Relaxed surfaces of Mn3ReO8 (P-3m1)

Miller indices refer to the conventional cell with roughly a = 5.8 Å, c = 4.5 Å. A slab's termination, or an adsorbate's site, needn't be the most stable one. Unless it was free, the lattice is the bulk crystal's, which may come from another functional.

A (0001) slab (24 Mn, 64 O and 8 Re atoms, net moment 0.3 μB), relaxed in r2SCAN with the first 52 atoms held:
96
Lattice="5.7643 0 0 0 9.8058 0 0 0 32.0571" pbc="T T F"
O 1.369 0.537 11.644
O 4.395 0.537 11.644
O 1.513 5.44 11.644
O 4.251 5.44 11.644
O 0 2.975 11.879
O 2.882 7.878 11.879
Mn 1.441 2.168 12.742
Mn 4.323 2.168 12.742
Mn 0 4.62 12.742
Mn 1.441 7.071 12.742
Mn 4.323 7.071 12.742
Mn 2.882 9.522 12.742
O 2.882 1.361 13.604
O 0 6.264 13.604
O 1.513 3.799 13.839
O 4.251 3.799 13.839
O 1.369 8.702 13.839
O 4.395 8.702 13.839
O 0 1.214 13.881
O 2.882 6.117 13.881
Re 2.882 4.572 14.934
Re 0 9.475 14.934
O 1.369 0.443 16.029
O 4.395 0.443 16.029
O 2.882 3.028 15.987
O 1.513 5.346 16.029
O 4.251 5.346 16.029
O 0 7.931 15.987
O 0 2.881 16.264
O 2.882 7.784 16.264
Mn 1.441 2.074 17.126
Mn 4.323 2.074 17.126
Mn 0 4.525 17.126
Mn 1.441 6.977 17.126
Mn 4.323 6.977 17.126
Mn 2.882 9.428 17.126
O 2.882 1.267 17.988
O 0 6.169 17.988
O 1.513 3.704 18.223
O 4.251 3.704 18.223
O 1.369 8.607 18.223
O 4.395 8.607 18.223
O 0 1.119 18.265
O 2.882 6.022 18.265
Re 2.882 4.478 19.318
Re 0 9.381 19.318
O 1.369 0.349 20.413
O 4.395 0.349 20.413
O 2.882 2.934 20.371
O 1.513 5.251 20.413
O 4.251 5.251 20.413
O 0 7.836 20.371
O 3.966 0.863 7.21
O 4.68 5.766 7.21
O 5.732 3.092 7.504
O 2.915 7.995 7.504
Mn 4.199 2.287 8.291
Mn 5.741 4.828 8.317
Mn 4.448 7.19 8.291
Mn 2.905 9.731 8.317
Mn 1.191 2.386 8.706
Mn 1.691 7.289 8.706
O 2.744 1.549 9.216
O 0.138 6.452 9.216
O 1.537 4.118 9.303
O 1.345 9.021 9.303
O 4.157 3.911 9.402
O 4.489 8.814 9.402
O 5.654 1.347 9.503
O 2.992 6.25 9.503
Re 2.924 4.673 10.571
Re 5.722 9.576 10.571
O 2.85 3.119 11.564
O 0.032 8.022 11.564
O 0.04 2.78 20.596
O 2.842 7.683 20.596
Mn 1.488 1.978 21.439
Mn 1.394 6.881 21.439
Mn 4.355 2.024 21.511
Mn 5.654 4.424 21.454
Mn 4.291 6.926 21.511
Mn 2.993 9.327 21.454
O 2.884 1.168 22.355
O 4.425 3.614 22.446
O 5.762 6.071 22.355
O 4.222 8.517 22.446
O 1.39 3.588 22.687
O 1.492 8.491 22.687
O 0.009 1.13 22.922
O 2.873 6.033 22.922
Re 2.27 4.657 23.868
Re 0.612 9.56 23.868
O 1.778 0.367 24.922
O 3.405 3.899 24.86
O 1.105 5.27 24.922
O 5.242 8.802 24.86

A (0001) slab (12 Mn, 32 O and 4 Re atoms, net moment 0.5 μB), relaxed in r2SCAN with the first 24 atoms held:
48
Lattice="5.6873 0 0 -2.7661 4.9693 0 0 0 32.0154" pbc="T T F"
O 0.23 1.452 11.644
O 1.764 4.062 11.644
O 3.122 1.508 11.879
Mn -1.139 2.341 12.742
Mn 1.705 2.341 12.742
Mn 0.322 4.826 12.742
O 0.287 3.174 13.604
O 1.645 0.621 13.839
O 3.179 3.23 13.839
O 4.641 0.615 13.881
Re -2.481 4.802 14.934
O 0.312 1.405 16.029
O -1.15 4.019 15.987
O 1.846 4.014 16.029
O 3.204 1.46 16.264
Mn -1.057 2.293 17.126
Mn 1.786 2.293 17.126
Mn 0.403 4.778 17.126
O 0.369 3.127 17.988
O 1.727 0.573 18.223
O 3.261 3.182 18.223
O 4.722 0.567 18.265
Re -2.4 4.754 19.318
O -1.068 3.971 20.371
O 0.116 1.759 7.368
O 1.44 4.012 7.368
O 3.001 1.579 7.516
Mn 1.487 2.469 8.234
Mn -1.223 2.332 8.427
Mn 0.289 4.903 8.427
O 0.151 3.255 9.295
O 1.489 0.682 9.405
O 3.05 3.337 9.405
O 4.497 0.7 9.605
Re -2.545 4.839 10.503
O -1.24 4.072 11.602
O 0.404 1.322 20.49
O 1.963 3.974 20.49
O 3.241 1.438 20.678
Mn -0.977 2.264 21.475
Mn 1.811 2.278 21.469
Mn 0.468 4.721 21.475
O 0.443 3.083 22.44
O 1.848 0.57 22.827
O 3.321 3.077 22.827
O 4.695 0.584 22.989
Re -2.324 4.709 23.559
O -2.199 4.636 25.243

A (01-11) slab (24 Mn, 64 O and 8 Re atoms), relaxed in r2SCAN with the first 38 atoms held:
96
Lattice="5.6873 0 0 -0.3179 13.1822 0 0 0 28.3639" pbc="T T F"
O -0.149 6.223 12.301
O 2.536 12.814 12.301
O 2.646 6.421 12.44
O 5.331 13.012 12.44
Mn 1.379 1.025 12.529
Mn 4.223 1.025 12.529
Re 5.565 4.321 12.529
Mn 1.22 7.616 12.529
Mn 4.064 7.616 12.529
Re 2.563 10.912 12.529
O 2.797 2.221 12.619
O -0.206 8.812 12.619
O 5.592 2.419 12.757
O 2.59 9.01 12.757
O 4.234 4.437 13.836
O 1.231 11.028 13.836
O 1.238 4.461 13.871
O 3.923 11.052 13.871
Mn 2.681 5.761 14.182
Mn 5.366 12.352 14.182
O 1.439 0.471 14.493
O 4.13 0.494 14.528
O 1.128 7.085 14.528
O 4.123 7.062 14.493
O 2.772 2.513 15.606
O 5.457 9.104 15.606
O 5.568 2.71 15.745
O 2.565 9.301 15.745
Re 2.799 0.61 15.835
Mn 1.298 3.906 15.835
Mn 4.141 3.906 15.835
Re 5.484 7.202 15.835
Mn 1.139 10.497 15.835
Mn 3.982 10.497 15.835
O 2.715 5.102 15.924
O 5.4 11.693 15.924
O 5.511 5.299 16.063
O 2.508 11.89 16.063
O 4.416 5.371 7.506
O 5.555 1.384 7.557
Mn 5.336 6.873 7.857
O 3.882 8.02 7.876
O 1.261 7.801 7.95
O 2.563 10.016 8.963
O -0.013 3.494 9.064
O 2.794 3.602 9.109
O 5.406 10.175 9.136
O 2.562 12.526 9.074
Re -0.036 1.498 9.239
Mn 4.254 4.793 9.206
Re 2.599 8.118 9.165
Mn 3.958 11.417 9.236
Mn 1.171 11.42 9.251
Mn 1.38 4.807 9.355
O 2.753 6.119 9.437
O -0.274 12.698 9.358
O -0.034 6.013 9.466
O 4.22 1.524 10.343
O 1.419 1.583 10.397
O 1.311 8.182 10.528
O 3.973 8.203 10.528
Mn 2.799 2.897 10.845
Mn 5.436 9.491 10.852
O 4.235 4.202 11.151
O 1.215 10.771 11.238
O 3.899 10.808 11.25
O 1.251 4.199 11.289
O 1.426 0.733 17.075
O 1.144 7.342 17.126
O 4.148 7.305 17.114
O 4.129 0.729 17.213
Mn 5.565 2.034 17.519
Mn 2.61 8.622 17.512
O 1.048 9.932 17.835
O 4.073 9.911 17.836
O 1.258 3.349 17.967
O 4.144 3.408 18.021
O 5.294 11.994 18.927
O 2.393 12.101 18.898
Mn 1.297 0.125 19.009
O 2.634 5.416 19.006
Re 2.713 3.433 19.125
Mn 1.189 6.694 19.113
Mn 4.089 6.697 19.128
Mn 4.11 0.139 19.158
O 2.64 7.939 19.228
Re -0.24 9.996 19.199
O 5.57 1.329 19.255
O 2.69 1.438 19.3
O 5.485 5.587 19.289
O 5.483 8.098 19.401
O 1.098 10.312 20.414
O 4.164 10.093 20.488
Mn 2.711 11.241 20.506
O 2.81 3.547 20.806
O 3.631 12.742 20.858

A (11-22) slab (36 Mn, 96 O and 12 Re atoms), relaxed in r2SCAN with the first 60 atoms held:
144
Lattice="9.9398 0 0 -0.2706 14.2312 0 0 0 26.594" pbc="T T F"
O 8.239 3.572 11.343
O 8.104 10.688 11.343
O 1.591 0.149 11.533
Mn 2.458 1.914 11.545
Mn 7.428 1.914 11.545
O 1.456 7.264 11.533
Mn 2.323 9.03 11.545
Mn 7.293 9.03 11.545
O 3.325 3.679 11.557
O 3.19 10.795 11.557
O 6.617 0.256 11.747
O 6.482 7.372 11.747
O 9.062 6.182 12.326
O 8.926 13.298 12.326
Mn 4.965 0.794 12.421
O 5.707 2.616 12.389
Re 4.898 4.352 12.421
Mn 4.83 7.91 12.421
O 5.572 9.731 12.389
Re 4.763 11.468 12.421
O 0.734 2.522 12.516
O 4.089 6.089 12.453
O 0.599 9.638 12.516
O 3.953 13.204 12.453
O 3.314 1.332 13.095
O 3.178 8.448 13.095
O 8.34 1.44 13.309
O 6.47 5.025 13.285
Mn 2.367 6.79 13.297
Mn 7.337 6.79 13.297
O 8.204 8.556 13.309
O 6.335 12.141 13.285
Mn 2.232 13.906 13.297
Mn 7.202 13.906 13.297
O 1.556 5.132 13.499
O 1.421 12.248 13.499
O 0.782 0.376 14.141
O 4.136 3.943 14.078
O 0.646 7.492 14.141
O 4.001 11.059 14.078
Re -0.028 2.113 14.173
O 9.103 3.849 14.205
Mn -0.095 5.671 14.173
Re -0.163 9.228 14.173
O 8.968 10.965 14.205
Mn -0.231 12.786 14.173
O 5.748 0.283 14.268
O 5.613 7.398 14.268
O 8.193 6.209 14.847
O 8.057 13.324 14.847
O 1.545 2.785 15.037
Mn 2.412 4.551 15.049
Mn 7.382 4.551 15.049
O 1.409 9.901 15.037
Mn 2.276 11.666 15.049
Mn 7.246 11.666 15.049
O 3.279 6.316 15.061
O 3.144 13.432 15.061
O 6.571 2.893 15.251
O 6.435 10.009 15.251
O 5.773 2.225 6.99
O 5.33 9.323 7.436
O 2.77 8.427 7.7
O 3.422 1.315 7.951
O 6.231 11.721 8.291
O 6.477 5.23 8.424
Re 5.067 1.807 8.458
O 5.05 7.186 8.628
Re 4.123 8.915 8.57
O 5.611 0.121 8.736
O 4.068 3.561 8.812
Mn 4.613 5.361 8.832
O 3.711 10.755 8.862
Mn 4.74 12.491 8.904
O 0.388 7.07 9.06
O 0.499 14.085 9.095
Mn 6.811 7.036 9.221
O 2.926 5.749 9.289
O 2.958 13.006 9.387
Mn 2.465 0.461 9.472
O 6.412 2.551 9.62
Mn 2.416 4.122 9.695
Mn 7.224 4.298 9.849
O 6.694 9.168 9.82
Mn 7.078 11.185 9.763
Mn 2.192 11.386 9.846
O 8.136 12.841 9.788
O 1.581 2.349 9.934
O 8.189 5.92 9.917
O 1.441 9.646 10.001
O 0.657 4.724 10.404
O 3.892 8.53 10.414
O 3.86 1.222 10.53
O 0.495 11.894 10.527
O 9.017 1.214 10.622
Re -0.051 6.577 10.627
Re 9.478 13.655 10.601
Mn 9.881 2.975 10.713
O 5.555 4.855 10.799
O 8.931 8.38 10.773
Mn -0.188 10.125 10.759
O 5.491 11.858 10.763
O 9.255 1.61 15.795
O 9.048 8.838 15.831
Mn 4.788 10.571 15.835
O 5.608 12.317 15.821
Mn 4.929 3.49 15.88
O 5.793 5.251 15.972
Re 5.061 7.041 15.993
Re 4.65 14.119 15.967
O 1.01 5.244 16.064
O 4.105 8.802 16.068
O 4.213 1.741 16.19
O 0.707 12.166 16.178
O 3.158 11.05 16.593
O 6.621 0.546 16.676
Mn 7.586 2.168 16.745
O 3.289 4.116 16.66
Mn 2.407 9.311 16.748
O 6.403 7.855 16.806
Mn 7.462 9.511 16.831
O 7.846 11.528 16.774
Mn 2.454 2.343 16.899
O 8.398 3.915 16.973
Mn 2.405 6.005 17.122
O 1.642 7.691 17.207
O 1.944 0.716 17.305
Mn 7.727 13.66 17.373
O 4.1 6.611 17.499
O 4.214 13.627 17.535
Mn -0.14 8.205 17.69
O 0.889 9.941 17.731
Mn 0.257 1.104 17.762
O 0.802 2.903 17.782
O 9.2 6.344 17.858
Re 0.476 11.781 18.022
O 9.489 13.511 17.964
Re 9.743 4.658 18.136
O 8.332 1.235 18.17
O 8.309 8.976 18.303
O 1.448 5.149 18.643
O 1.829 12.272 18.89
O 9.21 11.373 19.158
O 9.037 4.24 19.604

A (01-12) slab (36 Mn, 96 O and 12 Re atoms), relaxed in r2SCAN with the first 60 atoms held:
144
Lattice="5.6873 0 0 -0.473 21.6378 0 0 0 27.5035" pbc="T T F"
O 1.202 9.152 11.425
O 0.966 19.971 11.425
O 3.894 9.164 11.465
O 3.657 19.983 11.465
Mn 1.22 5.737 11.738
Mn 4.064 5.737 11.738
Mn 0.984 16.556 11.738
Mn 3.827 16.556 11.738
O 4.234 2.311 12.011
O 3.997 13.13 12.011
O 1.238 2.323 12.051
O 1.002 13.141 12.051
O 5.481 6.849 12.188
O 5.245 17.667 12.188
O 2.59 6.994 12.381
O 2.353 17.813 12.381
Mn 2.681 3.466 12.745
Re 2.563 8.875 12.745
Mn 2.444 14.285 12.745
Re 2.326 19.694 12.745
O 2.536 10.756 13.109
O 2.299 21.575 13.109
O 5.568 0.083 13.301
O 5.331 10.902 13.301
O 4.123 4.609 13.438
O 3.887 15.428 13.438
O 1.128 4.621 13.479
O 0.891 15.44 13.479
Mn 1.298 1.194 13.752
Mn 4.141 1.194 13.752
Mn 1.061 12.013 13.752
Mn 3.905 12.013 13.752
O 1.231 8.587 14.025
O 0.995 19.406 14.025
O 3.923 8.598 14.065
O 3.687 19.417 14.065
O 2.715 2.306 14.202
O 2.479 13.124 14.202
O 5.511 2.451 14.395
O 5.274 13.27 14.395
Re 5.484 4.332 14.759
Mn 5.366 9.742 14.759
Re 5.247 15.151 14.759
Mn 5.129 20.561 14.759
O 5.457 6.213 15.123
O 5.22 17.032 15.123
O 2.565 6.359 15.315
O 2.328 17.178 15.315
O 1.357 0.066 15.452
O 4.049 0.078 15.492
O 1.121 10.885 15.452
O 3.813 10.897 15.492
Mn 1.139 7.47 15.766
Mn 3.982 7.47 15.766
Mn 0.902 18.289 15.766
Mn 3.746 18.289 15.766
O 4.152 4.044 16.039
O 3.916 14.863 16.039
O 1.157 4.056 16.079
O 0.921 14.874 16.079
O 0.97 8.384 6.846
O 1.787 5.915 7.143
O 0.977 18.475 7.262
O 2.789 3.678 7.533
Mn 3.559 5.405 7.455
O 3.645 7.344 7.487
O 3.622 18.442 7.518
O 5.157 4.921 7.85
Mn 1.105 4.419 7.987
Re 1.988 7.765 8.041
O 2.224 16.33 8.316
Re 2.193 18.115 8.372
Mn 2.803 2.368 8.87
O 2.473 9.329 8.879
O 2.289 20.014 9.085
Mn 2.434 14.694 9.228
O 4.467 2.741 9.344
O 1.154 3.01 9.295
O 5.32 9.256 9.28
O 5.132 20.007 9.272
O 1.178 6.993 9.425
O 4.037 13.732 9.417
O 0.912 13.637 9.45
Mn 3.716 21.13 9.748
O 2.755 0.75 9.774
Mn 3.881 10.387 9.793
Mn 0.894 21.126 9.753
Mn 1.062 10.41 9.857
O 0.91 17.793 10.02
O 2.483 11.444 10.15
O 5.651 0.679 10.241
O 4.116 6.689 10.217
O 3.86 17.64 10.165
O 5.299 11.554 10.285
Mn 5.354 8.002 10.706
Re 5.284 13.477 10.672
Mn 5.195 18.772 10.681
Re 5.547 2.62 10.782
O 5.532 4.505 11.089
O 5.322 15.316 11.102
O 2.403 15.422 11.207
O 2.643 4.604 11.255
O 5.404 8.604 16.249
O 5.171 19.423 16.296
O 2.514 8.702 16.415
O 2.251 19.529 16.401
Re 2.5 10.588 16.722
Mn 2.692 5.205 16.798
Mn 2.379 16.074 16.823
Re 2.29 21.368 16.831
O 2.747 1.653 17.218
O 3.931 6.519 17.287
O 2.395 12.528 17.263
O 3.714 17.205 17.339
O 5.564 1.764 17.353
O 0.976 17.053 17.483
Mn 1.297 2.798 17.647
Mn 4.165 2.821 17.71
O 5.292 12.458 17.73
Mn 0.992 13.719 17.75
Mn 3.858 13.715 17.755
O 1.181 6.215 18.078
O 3.537 21.113 18.086
O 0.974 21.208 18.053
O 2.726 3.952 18.223
O 1.205 10.197 18.209
O 3.579 10.467 18.159
O 2.442 14.839 18.231
Mn 5.139 20.151 18.276
O 5.284 14.831 18.419
O 5.573 3.879 18.624
Mn 5.243 10.84 18.633
Re -0.307 16.73 19.131
O -0.338 18.515 19.188
Re 0.371 5.443 19.463
Mn 1.254 8.789 19.516
O 2.889 8.286 19.654
O 4.401 5.864 20.016
Mn 4.487 7.803 20.049
O 5.257 9.529 19.971
O 3.952 16.404 19.985
O 0.909 16.37 20.241
O 0.572 7.293 20.36
O 1.389 4.824 20.657
